Relaxed point defects in Se3Ca4Sb2Cl2 (R-3m)

Each is one defect in a periodic cell, named by the atoms that it adds and removes. Nearby atoms may have rearranged, and its site needn't be the most stable one. Unless it was free, the lattice is the bulk crystal's, which may come from another functional.

Sb in place of one Cl atom (Ca28Cl13Sb15Se21, charge -1, atomic moments summing to 0.4 μB), loosely relaxed in r2SCAN+rVV10:
77
Lattice="-8.2876 -7.1773 0 2.0719 -10.766 0 -4.1438 -2.3924 21.0449" pbc="T T T"
Se -6.212 -17.93 0.019
Se -4.139 -14.343 0.021
Se -6.213 -10.752 0.023
Se -2.072 -10.748 0.017
Se -4.14 -7.159 0.02
Se 0.004 -7.162 0.02
Se -2.072 -3.576 0.02
Ca -6.206 -15.538 1.756
Ca -4.136 -11.946 1.759
Ca -0.004 -11.947 1.753
Ca -6.208 -8.348 1.757
Ca -2.069 -8.347 1.756
Ca -4.14 -4.765 1.772
Ca -0.005 -4.769 1.759
Se -6.215 -13.147 3.438
Se -8.289 -9.538 3.436
Se -4.128 -9.533 3.449
Se 0.001 -9.549 3.436
Se -2.067 -13.14 3.451
Se -6.2 -5.954 3.462
Se -2.083 -5.954 3.468
Ca -6.209 -10.741 5.142
Ca -2.064 -10.771 5.184
Ca -8.266 -7.133 5.181
Ca -0.025 -7.145 5.188
Ca -4.146 -14.327 5.269
Ca -4.145 -7.134 5.283
Ca -2.05 -3.544 5.269
Cl -6.288 -15.524 6.513
Cl -8.204 -11.94 6.513
Cl -4.174 -11.878 6.529
Cl 0.043 -11.858 6.541
Cl -6.252 -8.403 6.51
Cl -2.046 -8.417 6.529
Sb -4.117 -4.727 7.26
Sb -2.086 -13.415 9.393
Sb -4.19 -9.575 9.597
Sb -6.314 -6.088 9.6
Sb -2.011 -6.098 9.572
Sb -6.289 -13.218 9.678
Sb -8.299 -9.586 9.685
Sb -8.219 -16.758 9.76
Sb -4.13 -14.409 11.132
Sb -2.116 -10.835 11.074
Sb -2.119 -3.686 11.136
Sb -6.21 -10.776 11.244
Sb -4.147 -7.154 11.172
Sb -8.257 -14.383 11.392
Sb -8.31 -7.245 11.395
Cl -4.142 -11.958 14.546
Cl -8.291 -11.942 14.549
Cl -2.076 -8.376 14.545
Cl -6.195 -15.544 14.567
Cl -10.378 -8.375 14.557
Cl -6.202 -8.368 14.558
Cl -4.144 -4.779 14.55
Ca -8.284 -16.741 15.887
Ca -10.36 -13.154 15.888
Ca -2.078 -13.158 15.899
Ca -6.217 -13.148 15.892
Ca -8.289 -9.555 15.893
Ca -4.141 -9.568 15.899
Ca -6.206 -5.977 15.901
Se -8.288 -14.346 17.629
Se -4.144 -14.345 17.638
Se -10.358 -10.76 17.633
Se -6.216 -10.757 17.634
Se -2.069 -10.757 17.634
Se -8.286 -7.168 17.633
Se -4.137 -7.17 17.637
Ca -10.355 -15.54 19.359
Ca -6.216 -15.539 19.356
Ca -8.287 -11.952 19.357
Ca -4.141 -11.95 19.359
Ca -10.357 -8.364 19.355
Ca -6.213 -8.362 19.357
Ca -4.141 -4.774 19.36

Sb in place of one Cl atom (Ca28Cl13Sb15Se21, charge +1, atomic moments summing to 0.4 μB), loosely relaxed in r2SCAN+rVV10:
77
Lattice="-8.2876 -7.1773 0 2.0719 -10.766 0 -4.1438 -2.3924 21.0449" pbc="T T T"
Se -4.103 -14.331 0.029
Se -6.174 -10.741 0.032
Se -2.035 -10.738 0.031
Se -8.247 -7.151 0.029
Se -4.102 -7.145 0.029
Se 0.035 -7.145 0.032
Se -2.034 -3.561 0.028
Ca -6.175 -15.523 1.732
Ca -4.094 -11.94 1.74
Ca 0.036 -11.933 1.739
Ca -6.166 -8.338 1.729
Ca -2.032 -8.331 1.74
Ca 0.033 -4.752 1.742
Ca -4.097 -4.744 1.747
Se -6.177 -13.131 3.46
Se -2.02 -13.143 3.51
Se -8.224 -9.521 3.452
Se -4.092 -9.536 3.472
Se 0.032 -9.531 3.458
Se -6.149 -5.928 3.495
Se -2.063 -5.921 3.529
Ca -4.145 -14.302 5.19
Ca -6.158 -10.742 5.16
Ca -2.025 -10.738 5.185
Ca -4.131 -7.189 5.188
Ca -8.245 -7.118 5.153
Ca 0.025 -7.147 5.174
Ca -1.927 -3.48 5.221
Cl -6.209 -15.519 6.546
Cl -6.223 -8.362 6.535
Cl -8.164 -11.958 6.562
Cl -4.098 -11.927 6.588
Cl 0.069 -11.836 6.575
Cl -2.052 -8.342 6.582
Sb -3.962 -4.554 7.431
Sb -4.392 -9.617 9.469
Sb -2.325 -6.07 9.548
Sb -8.334 -16.848 9.554
Sb -6.35 -13.299 9.593
Sb -8.455 -9.734 9.593
Sb -6.447 -6.189 9.615
Sb -2.224 -13.58 9.699
Sb -2.257 -10.898 10.854
Sb -8.427 -14.455 11.162
Sb -6.341 -10.859 11.177
Sb -4.317 -7.294 11.197
Sb -4.386 -14.582 11.25
Sb -8.504 -7.367 11.284
Sb -2.13 -3.778 11.277
Cl -6.199 -15.537 14.503
Cl -8.259 -11.951 14.494
Cl -4.112 -11.946 14.49
Cl -10.352 -8.363 14.51
Cl -6.194 -8.36 14.501
Cl -2.044 -8.372 14.483
Cl -4.125 -4.774 14.501
Ca -8.264 -16.735 15.894
Ca -10.331 -13.149 15.882
Ca -6.183 -13.139 15.888
Ca -2.049 -13.147 15.894
Ca -8.263 -9.555 15.888
Ca -4.116 -9.556 15.885
Ca -6.19 -5.969 15.891
Se -8.257 -14.335 17.614
Se -4.114 -14.336 17.619
Se -10.327 -10.751 17.615
Se -6.183 -10.747 17.617
Se -2.044 -10.747 17.621
Se -8.257 -7.16 17.616
Se -4.109 -7.16 17.615
Ca -10.323 -15.527 19.347
Ca -6.183 -15.527 19.343
Ca -8.251 -11.94 19.344
Ca -4.11 -11.938 19.348
Ca -10.323 -8.352 19.342
Ca -6.18 -8.35 19.341
Ca -4.105 -4.764 19.344

Se in place of one Ca atom (Ca27Cl14Sb14Se22, charge +2), loosely relaxed in r2SCAN+rVV10:
77
Lattice="-8.2876 -7.1773 0 2.0719 -10.766 0 -4.1438 -2.3924 21.0449" pbc="T T T"
Se -2.096 -10.74 0.005
Se -0.013 -7.162 0.005
Se -0.016 -0.022 0.001
Se -4.149 -7.024 0.14
Se -2.227 -3.669 0.148
Ca -6.207 -15.542 1.69
Ca -4.16 -11.978 1.694
Ca 0.002 -11.941 1.723
Ca -6.224 -8.391 1.735
Se -4.122 -4.796 1.677
Ca -2.038 -8.372 1.755
Ca 0.009 -4.806 1.757
Se -2.05 -13.308 3.31
Se -6.081 -5.932 3.321
Se -4.118 -9.601 3.441
Se -6.198 -13.181 3.457
Se -8.278 -9.563 3.456
Se 0.045 -9.592 3.469
Se -1.986 -6.032 3.494
Ca -4.112 -14.373 5.146
Ca -6.193 -10.782 5.175
Ca -2.06 -10.748 5.18
Ca -8.292 -7.228 5.206
Ca -4.091 -7.187 5.166
Ca -2.043 -3.646 5.172
Ca 0.079 -7.213 5.25
Cl -6.123 -15.613 6.549
Cl -4.101 -11.991 6.519
Cl -0.025 -12.006 6.516
Cl -6.18 -8.364 6.517
Cl -4.137 -4.794 6.534
Cl -8.25 -11.977 6.564
Cl -2.046 -8.385 6.566
Sb -8.292 -16.764 9.722
Sb -6.213 -13.17 9.693
Sb -2.074 -13.167 9.73
Sb -8.291 -9.582 9.71
Sb -4.139 -9.581 9.707
Sb -6.206 -5.986 9.734
Sb -2.07 -5.995 9.732
Sb -8.278 -14.34 11.308
Sb -4.155 -14.327 11.319
Sb -6.215 -10.757 11.292
Sb -2.081 -10.749 11.316
Sb -8.29 -7.164 11.305
Sb -4.145 -7.175 11.32
Sb -2.078 -3.572 11.323
Cl -6.234 -15.54 14.491
Cl -4.168 -11.96 14.495
Cl -8.299 -11.948 14.485
Cl -10.379 -8.369 14.491
Cl -6.23 -8.363 14.487
Cl -2.098 -8.363 14.487
Cl -4.166 -4.767 14.485
Ca -10.379 -13.145 15.847
Ca -8.309 -16.741 15.861
Ca -6.238 -13.151 15.871
Ca -2.094 -13.149 15.871
Ca -8.303 -9.555 15.861
Ca -4.167 -9.563 15.868
Ca -6.241 -5.969 15.86
Se -4.168 -14.356 17.625
Se -8.319 -14.341 17.592
Se -6.245 -10.752 17.613
Se -2.098 -10.759 17.593
Se -10.361 -10.748 17.617
Se -8.301 -7.169 17.607
Se -4.187 -7.146 17.599
Ca -10.425 -15.52 19.276
Ca -6.267 -15.543 19.32
Ca -8.299 -11.977 19.302
Ca -4.16 -11.947 19.319
Ca -6.228 -8.371 19.314
Ca -10.388 -8.335 19.319
Ca -4.141 -4.759 19.299
Se -8.358 -16.708 21.003
Se -10.39 -13.134 21.039

Se in place of one Ca atom (Ca27Cl14Sb14Se22, charge -2), loosely relaxed in r2SCAN+rVV10:
77
Lattice="-8.2876 -7.1773 0 2.0719 -10.766 0 -4.1438 -2.3924 21.0449" pbc="T T T"
Se 0.045 -7.2 -0.002
Ca -6.237 -8.507 1.629
Ca -6.028 -15.571 1.736
Ca -4.087 -12.042 1.722
Ca -0.053 -12.028 1.744
Ca -2.085 -8.297 1.734
Ca -0.029 -4.793 1.714
Se -5.129 -6.041 2.04
Se -4.156 -9.597 3.407
Se -6.181 -13.106 3.481
Se 0.018 -9.572 3.455
Se -8.294 -9.527 3.467
Se -1.882 -5.997 3.509
Se -2.091 -13.091 3.552
Se -6.547 -5.726 3.992
Ca -4.167 -7.062 4.906
Ca -6.228 -10.712 5.143
Ca -2.082 -10.692 5.144
Ca -2.102 -3.63 5.088
Ca 0.039 -7.17 5.194
Ca -4.087 -14.12 5.377
Ca -8.427 -7.251 5.359
Cl -6.17 -8.359 6.542
Cl -2.143 -8.302 6.514
Cl -0.121 -12.035 6.641
Cl -8.263 -11.907 6.575
Cl -4.081 -4.785 6.589
Cl -6.256 -15.514 6.7
Cl -4.168 -11.741 6.677
Sb -8.304 -16.758 9.693
Sb -6.21 -13.155 9.695
Sb -2.093 -13.17 9.706
Sb -8.28 -9.57 9.677
Sb -4.137 -9.553 9.712
Sb -6.201 -5.995 9.698
Sb -2.073 -5.996 9.679
Sb -8.284 -14.334 11.29
Sb -4.155 -14.343 11.311
Sb -2.074 -10.75 11.305
Sb -6.214 -10.739 11.297
Sb -8.29 -7.154 11.286
Sb -4.133 -7.146 11.321
Sb -2.066 -3.569 11.285
Cl -6.204 -15.558 14.464
Cl -4.117 -11.964 14.455
Cl -8.27 -11.94 14.465
Cl -10.337 -8.384 14.477
Cl -6.206 -8.371 14.472
Cl -2.047 -8.377 14.468
Cl -4.134 -4.779 14.466
Ca -8.268 -16.764 15.874
Ca -10.338 -13.151 15.852
Ca -6.194 -13.158 15.85
Ca -2.054 -13.164 15.876
Ca -8.266 -9.566 15.893
Ca -4.123 -9.578 15.855
Ca -6.209 -5.977 15.866
Se -8.261 -14.367 17.521
Se -6.177 -10.774 17.549
Se -4.128 -7.174 17.527
Se -4.138 -14.35 17.555
Se -10.344 -10.766 17.563
Se -2.057 -10.787 17.559
Se -8.266 -7.174 17.571
Ca -10.372 -15.559 19.284
Ca -8.262 -12.038 19.287
Ca -4.131 -11.965 19.341
Ca -4.134 -4.787 19.32
Ca -6.184 -15.583 19.387
Ca -10.311 -8.349 19.426
Ca -6.169 -8.341 19.352
Se -8.18 -9.691 20.832
Se -8.353 -16.638 20.899
Se -10.344 -13.212 20.986
Se -6.189 -13.154 21.038
Se -2.098 -13.178 21.02
Se -6.144 -5.965 20.984

Se in place of one Ca atom (Ca27Cl14Sb14Se22, charge -3, atomic moments summing to 0.5 μB), loosely relaxed in r2SCAN+rVV10:
77
Lattice="-8.2876 -7.1773 0 2.0719 -10.766 0 -4.1438 -2.3924 21.0449" pbc="T T T"
Ca -4.224 -12.041 1.731
Ca -2.189 -8.426 1.735
Ca -0.095 -4.882 1.702
Ca -4.263 -4.835 1.749
Ca -6.293 -15.709 1.782
Ca -0.043 -12.01 1.776
Ca -6.288 -8.427 1.773
Se -6.289 -13.327 3.312
Se -2.166 -13.202 3.327
Se -8.297 -9.699 3.288
Se -0.15 -9.598 3.336
Se -2.226 -6.008 3.329
Se -4.235 -9.651 3.383
Se -6.263 -6.071 3.385
Ca -6.279 -11.053 5.037
Ca -0.243 -7.184 5.005
Ca -2.096 -3.446 5.024
Ca -2.112 -10.83 5.141
Ca -4.395 -14.825 5.486
Ca -4.55 -7.302 5.485
Cl -4.07 -12.292 6.366
Cl -8.478 -11.901 6.397
Cl -0.138 -11.985 6.498
Cl -2.184 -8.393 6.464
Cl -3.921 -4.745 6.456
Cl -6.74 -14.707 6.797
Cl -5.615 -9.385 6.838
Se -6.773 -6.421 7.339
Sb -8.083 -9.282 9.519
Sb -8.054 -16.553 9.591
Sb -1.853 -12.928 9.621
Sb -5.997 -12.808 9.556
Sb -1.859 -5.806 9.581
Sb -3.81 -9.413 9.736
Sb -5.937 -5.762 9.682
Sb -8.017 -14.088 11.142
Sb -3.987 -13.946 11.238
Sb -6.055 -10.454 11.222
Sb -8.069 -6.942 11.203
Sb -1.834 -3.369 11.174
Sb -1.73 -10.583 11.343
Sb -3.77 -7.015 11.311
Cl -6.283 -15.592 14.512
Cl -8.353 -12.008 14.512
Cl -4.213 -11.99 14.537
Cl -10.412 -8.43 14.532
Cl -6.273 -8.409 14.527
Cl -2.124 -8.426 14.54
Cl -4.214 -4.817 14.508
Ca -8.347 -16.805 15.878
Ca -10.429 -13.206 15.867
Ca -6.287 -13.21 15.873
Ca -2.141 -13.206 15.874
Ca -8.348 -9.625 15.875
Ca -4.21 -9.614 15.885
Ca -6.285 -6.024 15.871
Se -8.36 -14.413 17.571
Se -4.215 -14.411 17.574
Se -10.432 -10.826 17.573
Se -6.287 -10.822 17.575
Se -2.142 -10.825 17.577
Se -8.354 -7.235 17.574
Se -4.217 -7.228 17.571
Ca -10.439 -15.616 19.338
Ca -6.294 -15.613 19.343
Ca -8.362 -12.028 19.338
Ca -4.222 -12.03 19.34
Ca -10.435 -8.436 19.331
Ca -6.289 -8.434 19.344
Ca -4.219 -4.856 19.342
Se -8.381 -16.819 20.974
Se -10.428 -13.228 20.974
Se -6.294 -13.225 20.978
Se -4.22 -9.652 20.968
Se -8.376 -9.631 20.968
Se -6.302 -6.04 20.969
Se -4.214 -2.468 20.972

Se in place of one Cl atom (Ca28Cl13Sb14Se22, charge +1), relaxed in r2SCAN+rVV10:
77
Lattice="-8.2876 -7.1773 0 2.0719 -10.766 0 -4.1438 -2.3924 21.0449" pbc="T T T"
Se -4.19 -14.392 0.002
Se -6.268 -10.808 0.013
Se -2.12 -10.809 0.015
Se -4.195 -7.217 0.007
Se -0.056 -7.215 0.009
Se -2.128 -3.631 0.007
Se -0.052 -0.044 0.007
Ca -6.26 -15.594 1.724
Ca -4.19 -12.012 1.738
Ca -0.056 -12.017 1.74
Ca -6.274 -8.416 1.737
Ca -2.13 -8.405 1.736
Ca -4.202 -4.83 1.74
Ca -0.066 -4.825 1.738
Se -0.049 -9.612 3.449
Se -6.27 -13.205 3.457
Se -2.122 -13.235 3.518
Se -8.365 -9.624 3.486
Se -4.193 -9.612 3.462
Se -6.265 -6.023 3.473
Se -2.158 -6.002 3.514
Ca -4.232 -14.4 5.247
Ca -6.264 -10.814 5.163
Ca -2.109 -10.807 5.181
Ca -8.329 -7.213 5.175
Ca -4.218 -7.246 5.248
Ca -0.059 -7.217 5.169
Ca -2.145 -3.64 5.288
Cl -6.319 -15.598 6.603
Cl -8.306 -12.008 6.577
Cl -4.185 -11.96 6.572
Cl -0.018 -11.976 6.599
Cl -6.296 -8.457 6.603
Cl -2.085 -8.429 6.578
Se -4.431 -4.958 7.1
Sb -5.716 -5.681 9.422
Sb -8.187 -16.546 9.605
Sb -6.052 -12.989 9.625
Sb -8.082 -9.574 9.586
Sb -3.929 -9.51 9.631
Sb -1.815 -12.943 9.67
Sb -1.767 -5.857 9.661
Sb -7.978 -6.975 10.779
Sb -3.917 -14.162 11.149
Sb -3.89 -7.042 11.154
Sb -8.023 -14.207 11.321
Sb -6.002 -10.613 11.297
Sb -1.862 -10.567 11.335
Sb -1.872 -3.439 11.284
Cl -6.247 -15.596 14.493
Cl -8.321 -11.99 14.516
Cl -4.172 -12.001 14.494
Cl -10.386 -8.392 14.5
Cl -6.265 -8.388 14.491
Cl -2.123 -8.379 14.505
Cl -4.178 -4.802 14.501
Ca -8.332 -16.773 15.895
Ca -10.402 -13.18 15.905
Ca -6.253 -13.199 15.894
Ca -2.106 -13.188 15.9
Ca -8.326 -9.598 15.899
Ca -4.194 -9.6 15.891
Ca -6.253 -6.012 15.895
Se -8.331 -14.389 17.604
Se -4.186 -14.389 17.602
Se -10.402 -10.797 17.609
Se -6.259 -10.803 17.601
Se -2.119 -10.797 17.601
Se -8.334 -7.209 17.602
Se -4.192 -7.212 17.602
Ca -10.411 -15.586 19.336
Ca -6.262 -15.588 19.332
Ca -8.334 -12.001 19.341
Ca -4.192 -12.001 19.336
Ca -10.407 -8.409 19.336
Ca -6.267 -8.411 19.333
Ca -4.192 -4.825 19.337

Se in place of one Cl atom (Ca28Cl13Sb14Se22, charge -1), relaxed in r2SCAN+rVV10:
77
Lattice="-8.2876 -7.1773 0 2.0719 -10.766 0 -4.1438 -2.3924 21.0449" pbc="T T T"
Se -4.144 -14.352 0.015
Se -6.219 -10.767 0.016
Se -2.075 -10.764 0.013
Se 2.067 -10.767 0.013
Se -4.151 -7.176 0.015
Se -0.001 -7.178 0.013
Se -2.074 -3.593 0.016
Ca -6.209 -15.551 1.759
Ca -4.144 -11.962 1.766
Ca -0.006 -11.972 1.758
Ca -6.221 -8.372 1.766
Ca -2.081 -8.367 1.758
Ca -4.148 -4.786 1.772
Ca -0.002 -4.789 1.767
Se -2.075 -13.158 3.447
Se -0.003 -9.571 3.438
Se -2.073 -5.983 3.448
Se -6.209 -13.17 3.451
Se -8.303 -9.572 3.451
Se -4.142 -9.558 3.451
Se -6.219 -5.983 3.45
Ca -6.218 -10.768 5.155
Ca -2.076 -10.782 5.179
Ca -8.277 -7.174 5.181
Ca -0.013 -7.171 5.18
Ca -4.1 -14.387 5.293
Ca -4.143 -7.123 5.295
Ca -2.124 -3.616 5.291
Cl -6.275 -15.561 6.536
Cl -8.239 -11.969 6.531
Cl -4.167 -11.918 6.532
Cl 0.02 -11.914 6.535
Cl -6.247 -8.421 6.535
Cl -2.039 -8.423 6.54
Se -4.146 -4.782 6.837
Sb -2.072 -13.118 9.56
Sb -6.274 -6.021 9.587
Sb -2.032 -6.018 9.579
Sb -6.25 -13.162 9.662
Sb -8.271 -9.553 9.699
Sb -4.127 -9.608 9.69
Sb -8.274 -16.776 9.754
Sb -4.117 -14.351 11.158
Sb -4.148 -7.12 11.173
Sb -2.118 -3.594 11.176
Sb -8.29 -14.328 11.311
Sb -6.211 -10.76 11.288
Sb -2.077 -10.774 11.319
Sb -8.262 -7.164 11.341
Cl -6.213 -15.544 14.529
Cl -8.296 -11.952 14.528
Cl -4.151 -11.967 14.531
Cl -10.361 -8.378 14.532
Cl -6.21 -8.372 14.531
Cl -2.08 -8.37 14.525
Cl -4.15 -4.781 14.526
Ca -8.291 -16.745 15.876
Ca -10.367 -13.156 15.881
Ca -6.224 -13.156 15.883
Ca -2.076 -13.161 15.883
Ca -8.287 -9.566 15.885
Ca -4.145 -9.572 15.884
Ca -6.217 -5.979 15.883
Se -8.293 -14.355 17.619
Se -4.149 -14.354 17.621
Se -10.362 -10.764 17.621
Se -6.22 -10.766 17.622
Se -2.073 -10.765 17.618
Se -8.291 -7.175 17.619
Se -4.147 -7.179 17.622
Ca -10.362 -15.551 19.356
Ca -6.218 -15.551 19.356
Ca -8.292 -11.963 19.356
Ca -4.147 -11.962 19.354
Ca -10.364 -8.371 19.355
Ca -6.22 -8.375 19.356
Ca -4.147 -4.786 19.356

Cl in place of one Ca atom (Ca27Cl15Sb14Se21, charge -1), loosely relaxed in r2SCAN+rVV10:
77
Lattice="-8.2876 -7.1773 0 2.0719 -10.766 0 -4.1438 -2.3924 21.0449" pbc="T T T"
Ca -4.1 -11.941 1.704
Ca -6.203 -8.334 1.746
Ca -2.038 -8.335 1.693
Ca -4.101 -4.768 1.718
Ca 0.036 -4.781 1.695
Ca -6.174 -15.568 1.753
Ca 0.079 -11.919 1.761
Se -8.226 -9.617 3.312
Se -0.016 -9.495 3.315
Se -6.166 -13.133 3.375
Se -2.041 -13.133 3.38
Se -4.098 -9.552 3.371
Se -2.028 -5.96 3.398
Se -6.14 -5.943 3.353
Ca -4.151 -14.398 5.12
Ca -6.212 -10.663 5.108
Ca -1.932 -10.733 5.105
Ca -4.181 -7.18 5.096
Ca 0.085 -7.214 5.099
Ca -1.976 -3.485 5.086
Cl 0.182 -11.862 6.3
Cl -4.115 -11.919 6.386
Cl -4.077 -4.801 6.431
Cl -8.247 -11.952 6.496
Cl -2.031 -8.313 6.507
Cl -6.195 -15.257 6.7
Cl -5.89 -8.518 6.758
Cl -1.722 -12.963 8.52
Sb -6.216 -5.967 9.363
Sb -8.363 -16.805 9.489
Sb -6.14 -13.073 9.483
Sb -2.104 -5.86 9.507
Sb -8.301 -9.611 9.593
Sb -4.039 -9.619 9.574
Sb -2.027 -13.161 10.838
Sb -8.265 -14.278 11.017
Sb -8.259 -7.088 11.07
Sb -4.174 -7.122 11.059
Sb -6.158 -10.712 11.19
Sb -4.48 -14.591 11.3
Sb -9.972 -10.973 11.501
Sb -1.988 -10.355 11.493
Cl -4.087 -11.962 14.44
Cl -6.186 -8.35 14.446
Cl -4.112 -4.738 14.444
Cl -6.208 -15.542 14.484
Cl -8.212 -11.958 14.507
Cl -10.33 -8.368 14.45
Cl -2.046 -8.301 14.483
Ca -8.267 -16.725 15.872
Ca -6.166 -13.154 15.884
Ca -10.321 -13.12 15.886
Ca -2.034 -13.139 15.893
Ca -8.242 -9.549 15.871
Ca -4.115 -9.545 15.854
Ca -6.185 -5.966 15.856
Se -6.168 -10.747 17.549
Se -2.045 -10.744 17.545
Se -8.256 -7.158 17.545
Se -4.114 -7.152 17.544
Se -8.25 -14.337 17.561
Se -4.101 -14.345 17.556
Se -10.322 -10.739 17.559
Ca -10.323 -15.529 19.32
Ca -6.181 -15.536 19.33
Ca -8.243 -11.944 19.326
Ca -4.107 -11.945 19.329
Ca -6.178 -8.351 19.321
Ca -10.323 -8.346 19.327
Ca -4.106 -4.773 19.335
Se -8.256 -16.725 20.985
Se -10.31 -13.139 20.977
Se -6.175 -13.145 20.982
Se -12.391 -9.55 20.975
Se -4.099 -9.55 20.965
Se -8.254 -9.547 20.972
Se -6.184 -5.958 20.979

Cl in place of one Ca atom (Ca27Cl15Sb14Se21, charge -3), loosely relaxed in r2SCAN+rVV10:
77
Lattice="-8.2876 -7.1773 0 2.0719 -10.766 0 -4.1438 -2.3924 21.0449" pbc="T T T"
Ca -2.033 -8.254 1.719
Ca 0.105 -4.808 1.703
Ca -6.102 -15.524 1.788
Ca -4.009 -11.889 1.77
Ca -6.125 -8.306 1.788
Ca -4.024 -4.694 1.791
Ca 0.173 -11.851 1.89
Se -8.109 -9.683 3.224
Se -0.006 -9.345 3.24
Se -6.07 -13.107 3.378
Se -4.013 -9.521 3.391
Se -6.075 -5.899 3.365
Se -1.971 -5.869 3.428
Se -1.941 -13.067 3.467
Ca -6.14 -10.619 5.111
Ca -4.093 -7.153 5.109
Ca 0.139 -7.146 5.098
Ca -4.059 -14.355 5.199
Ca -1.618 -10.782 5.376
Ca -1.863 -3.203 5.355
Cl -9.342 -7.798 5.624
Cl -4.095 -11.862 6.396
Cl -8.169 -11.912 6.5
Cl -1.945 -8.284 6.492
Cl -4.02 -4.824 6.461
Cl -6.143 -15.176 6.648
Cl -5.858 -8.442 6.651
Cl -1.013 -12.56 7.487
Sb -8.599 -9.786 9.526
Sb -0.32 -9.781 9.517
Sb -4.435 -9.803 9.626
Sb -2.367 -6.168 9.617
Sb -6.501 -6.096 9.636
Sb -2.601 -13.489 9.786
Sb -6.442 -13.371 9.786
Sb -8.611 -7.366 11.106
Sb -8.62 -14.576 11.214
Sb -2.337 -10.958 11.217
Sb -4.442 -7.356 11.203
Sb -2.371 -3.737 11.186
Sb -6.549 -10.868 11.266
Sb -4.557 -14.66 11.547
Cl -8.231 -11.93 14.516
Cl -4.092 -11.925 14.508
Cl -10.301 -8.335 14.512
Cl -6.167 -8.326 14.517
Cl -2.028 -8.334 14.524
Cl -4.082 -4.748 14.514
Cl -6.209 -15.536 14.591
Ca -8.253 -16.719 15.906
Ca -10.292 -13.114 15.887
Ca -6.152 -13.116 15.89
Ca -2.005 -13.117 15.877
Ca -8.225 -9.528 15.882
Ca -4.088 -9.527 15.882
Ca -6.153 -5.936 15.887
Se -8.212 -14.306 17.584
Se -4.063 -14.308 17.584
Se -10.286 -10.715 17.585
Se -6.142 -10.719 17.581
Se -2.013 -10.728 17.587
Se -8.22 -7.13 17.586
Se -4.069 -7.124 17.58
Ca -10.265 -15.497 19.349
Ca -6.136 -8.307 19.347
Ca -6.125 -15.495 19.367
Ca -8.195 -11.911 19.358
Ca -4.063 -11.927 19.363
Ca -10.283 -8.31 19.359
Ca -4.051 -4.736 19.374
Se -4.051 -9.523 20.948
Se -8.191 -16.68 21.011
Se -10.239 -13.113 20.982
Se -6.117 -13.108 21.006
Se -12.336 -9.513 21.003
Se -8.213 -9.492 20.981
Se -6.129 -5.913 21.004

Cl in place of one Sb atom (Ca28Cl15Sb13Se21, charge +2), loosely relaxed in r2SCAN+rVV10:
77
Lattice="-8.2876 -7.1773 0 2.0719 -10.766 0 -4.1438 -2.3924 21.0449" pbc="T T T"
Se -4.136 -14.374 0.013
Se -6.204 -10.782 0.013
Se -2.065 -10.783 0.009
Se -8.284 -7.192 0.009
Se -4.141 -7.193 0.013
Se 0.004 -7.193 0.012
Se -2.063 -3.609 0.013
Ca -6.21 -15.564 1.721
Ca -4.13 -11.981 1.722
Ca 0.009 -11.98 1.72
Ca -6.211 -8.389 1.721
Ca -2.066 -8.388 1.719
Ca -4.136 -4.798 1.725
Ca 0.013 -4.8 1.722
Se -6.197 -13.169 3.471
Se -2.052 -13.172 3.474
Se -8.271 -9.584 3.472
Se -4.13 -9.584 3.481
Se -0.004 -9.584 3.474
Se -6.213 -5.996 3.468
Se -2.06 -6.001 3.468
Ca 0.019 -7.183 5.149
Ca -4.123 -14.369 5.162
Ca -6.188 -10.776 5.173
Ca -2.067 -10.791 5.172
Ca -8.299 -7.184 5.156
Ca -4.147 -7.195 5.155
Ca -2.032 -3.605 5.153
Cl -6.209 -15.561 6.58
Cl -8.235 -11.988 6.59
Cl -4.116 -11.997 6.613
Cl -0.001 -11.987 6.616
Cl -6.256 -8.357 6.601
Cl -2.05 -8.369 6.648
Cl -4.079 -4.816 6.55
Sb -8.477 -16.68 9.379
Sb -4.365 -9.446 9.447
Sb -5.799 -5.201 9.547
Sb -8.607 -10.025 9.671
Sb -1.832 -5.864 9.832
Sb -6.08 -13.209 9.902
Sb -2.096 -13.461 10.031
Cl -8.742 -7.233 10.531
Sb -2.264 -10.632 11.04
Sb -4.201 -7.035 11.131
Sb -6.304 -10.606 11.313
Sb -8.185 -14.531 11.398
Sb -4.212 -14.329 11.833
Sb -2.045 -3.644 11.766
Cl -8.252 -12.01 14.447
Cl -10.374 -8.38 14.434
Cl -6.223 -8.364 14.448
Cl -2.091 -8.393 14.428
Cl -6.23 -15.585 14.496
Cl -4.136 -11.95 14.467
Cl -4.139 -4.822 14.487
Ca -8.309 -16.77 15.888
Ca -10.343 -13.192 15.898
Ca -6.196 -13.182 15.912
Ca -2.066 -13.17 15.902
Ca -8.284 -9.583 15.873
Ca -4.159 -9.566 15.885
Ca -6.223 -6.011 15.91
Se -8.284 -14.379 17.594
Se -4.134 -14.374 17.599
Se -10.349 -10.785 17.582
Se -6.217 -10.778 17.586
Se -2.079 -10.778 17.588
Se -8.295 -7.203 17.588
Se -4.136 -7.197 17.597
Ca -10.354 -15.571 19.345
Ca -6.211 -15.574 19.341
Ca -8.281 -11.977 19.335
Ca -4.143 -11.975 19.337
Ca -10.358 -8.391 19.335
Ca -6.215 -8.393 19.339
Ca -4.133 -4.804 19.339
